Relaxed surfaces of ScMgCsSSe2 (P21/m)

Miller indices refer to the conventional cell with roughly a = 10.6 Å, b = 4.0 Å, c = 9.2 Å, beta = 120.6°. A slab's termination, or an adsorbate's site, needn't be the most stable one. Unless it was free, the lattice is the bulk crystal's, which may come from another functional.

A (001) slab (8 Cs, 8 Mg, 8 S, 8 Sc and 16 Se atoms), relaxed in r2SCAN+rVV10:
48
Lattice="8.0645 0 0 0 10.7218 0 0 0 32.3087" pbc="T T F"
Cs 3.064 4.85 8.484
Cs 0.946 10.058 8.631
Se 3.017 1.766 10.154
Se 7.051 1.756 10.189
Se 3.013 8.213 10.947
S 1.013 5.03 11.008
S 5.043 5.031 11.02
Se 7.063 8.206 10.985
Sc 0.986 2.704 11.83
Sc 5.063 2.712 11.835
Mg 3.051 10.673 11.881
Mg 7.027 10.661 11.909
Sc 7.064 5.645 12.524
Mg 1.015 8.383 12.511
Mg 5.03 8.379 12.476
Sc 3.02 5.614 12.589
Se 1.017 0.121 13.412
S 3.026 3.277 13.379
S 7.055 3.311 13.381
Se 5.028 0.109 13.45
Se 1.007 6.559 14.213
Se 5.043 6.573 14.197
Cs 3.024 8.946 16.124
Cs 7.056 8.959 16.12
Cs 1.008 3.467 16.188
Cs 5.041 3.48 16.185
Se 3.021 5.853 18.112
Se 7.058 5.867 18.096
Se 3.036 1.596 18.859
Se 7.047 1.584 18.896
S 1.01 9.115 18.928
S 5.038 9.149 18.93
Sc 5.045 6.812 19.72
Mg 3.034 4.047 19.832
Mg 7.05 4.043 19.797
Sc 1.001 6.781 19.785
Mg 1.038 1.765 20.4
Mg 5.014 1.753 20.427
Sc 3.002 9.714 20.473
Sc 7.079 9.722 20.478
Se 1.001 4.22 21.324
S 3.022 7.395 21.289
S 7.051 7.396 21.301
Se 5.052 4.213 21.362
Se 1.013 10.67 22.12
Se 5.047 10.66 22.154
Cs 7.118 2.368 23.677
Cs 5 7.576 23.825

A (100) slab (4 Cs, 4 Mg, 4 S, 4 Sc and 8 Se atoms), relaxed in r2SCAN+rVV10 with the first 12 atoms held:
24
Lattice="4.0322 0 0 0 8.9384 0 0 0 34.2003" pbc="T T F"
S 1.008 3.304 12.764
Sc 3.024 4.955 12.939
Se 1.008 6.848 12.862
Sc 1.008 2.985 15.216
Se 3.024 1.092 15.293
S 3.024 4.636 15.391
Cs 1.008 7.217 16.509
Mg 3.024 1.768 17.691
Se 1.008 3.201 18.256
Se 3.024 8.709 19.4
Mg 1.008 1.203 19.965
Cs 3.024 4.693 21.147
Mg 3.024 6.67 8.323
Se 1.008 8.031 8.635
Se 3.024 4.675 9.883
Mg 1.008 6.09 10.483
Cs 3.024 0.741 11.59
S 1.008 7.283 22.243
Se 1.008 1.884 22.354
Sc 3.024 8.935 22.486
Sc 1.008 6.882 24.656
S 3.024 8.636 24.945
Se 3.024 5.19 25.006
Cs 1.008 2.439 25.768

A (100) slab (4 Cs, 4 Mg, 4 S, 4 Sc and 8 Se atoms), relaxed in r2SCAN+rVV10:
24
Lattice="4.0322 0 0 0 8.9384 0 0 0 34.2379" pbc="T T F"
Se 3.024 4.083 8.192
Mg 1.008 5.352 8.559
Cs 3.024 0.652 9.982
Se 1.008 6.678 10.693
S 1.008 3.147 11.085
Sc 3.024 4.781 11.058
Sc 1.008 3.008 13.526
Se 3.024 1.097 13.6
S 3.024 4.664 13.571
Cs 1.008 7.216 14.703
Mg 3.024 1.77 15.991
Se 1.008 3.214 16.548
Se 3.024 8.697 17.69
Mg 1.008 1.202 18.247
Cs 3.024 4.694 19.535
Se 1.008 1.875 20.638
S 1.008 7.246 20.667
Sc 3.024 8.902 20.712
Sc 1.008 7.129 23.18
S 3.024 8.763 23.153
Se 3.024 5.233 23.545
Cs 1.008 2.319 24.256
Mg 3.024 6.558 25.679
Se 1.008 7.827 26.046

A (001) slab (12 Cs, 12 Mg, 12 S, 12 Sc and 24 Se atoms), relaxed in r2SCAN+rVV10 with the first 28 atoms held:
72
Lattice="8.0645 0 0 0 10.7218 0 0 0 40.2295" pbc="T T F"
Cs 3.024 8.934 16.111
Cs 7.056 8.934 16.111
Cs 1.008 3.492 16.198
Cs 5.04 3.492 16.198
Se 3.024 5.873 18.128
Se 7.056 5.873 18.128
Se 3.024 1.621 18.86
Se 7.056 1.621 18.86
S 1.008 9.139 18.916
S 5.04 9.139 18.916
Mg 3.024 4.061 19.838
Mg 7.056 4.061 19.838
Sc 1.008 6.819 19.769
Sc 5.04 6.819 19.769
Mg 1.008 1.785 20.391
Mg 5.04 1.785 20.391
Sc 3.024 9.749 20.46
Sc 7.056 9.749 20.46
S 3.024 7.429 21.313
S 7.056 7.429 21.313
Se 1.008 4.225 21.37
Se 5.04 4.225 21.37
Se 1.008 10.695 22.102
Se 5.04 10.695 22.102
Cs 3.024 2.354 24.032
Cs 7.056 2.354 24.032
Cs 1.008 7.634 24.119
Cs 5.04 7.634 24.119
Cs 3.064 4.85 8.484
Cs 0.946 10.058 8.631
Se 3.017 1.766 10.154
Se 7.051 1.756 10.189
Se 3.013 8.213 10.947
S 1.013 5.03 11.008
S 5.043 5.031 11.02
Se 7.063 8.206 10.985
Sc 0.986 2.704 11.83
Sc 5.063 2.712 11.835
Mg 3.051 10.673 11.881
Mg 7.027 10.661 11.909
Sc 7.064 5.645 12.524
Mg 1.015 8.383 12.511
Mg 5.03 8.379 12.476
Sc 3.02 5.614 12.589
Se 1.017 0.121 13.412
S 3.026 3.277 13.379
S 7.055 3.311 13.381
Se 5.028 0.109 13.45
Se 1.007 6.559 14.213
Se 5.043 6.573 14.197
Se 3.021 9.995 26.033
Se 7.058 10.009 26.017
S 1.01 2.535 26.848
Se 3.036 5.738 26.779
Se 7.047 5.726 26.817
S 5.038 2.569 26.85
Sc 5.045 0.232 27.641
Sc 1.001 0.202 27.705
Mg 7.05 8.185 27.718
Mg 3.034 8.189 27.753
Mg 1.038 5.907 28.321
Mg 5.014 5.895 28.348
Sc 3.002 3.134 28.394
Sc 7.079 3.142 28.399
S 3.022 0.815 29.21
S 7.051 0.817 29.221
Se 1.001 8.362 29.245
Se 5.052 8.355 29.283
Se 1.013 4.09 30.041
Se 5.047 4.08 30.075
Cs 7.118 6.51 31.598
Cs 5 0.997 31.746
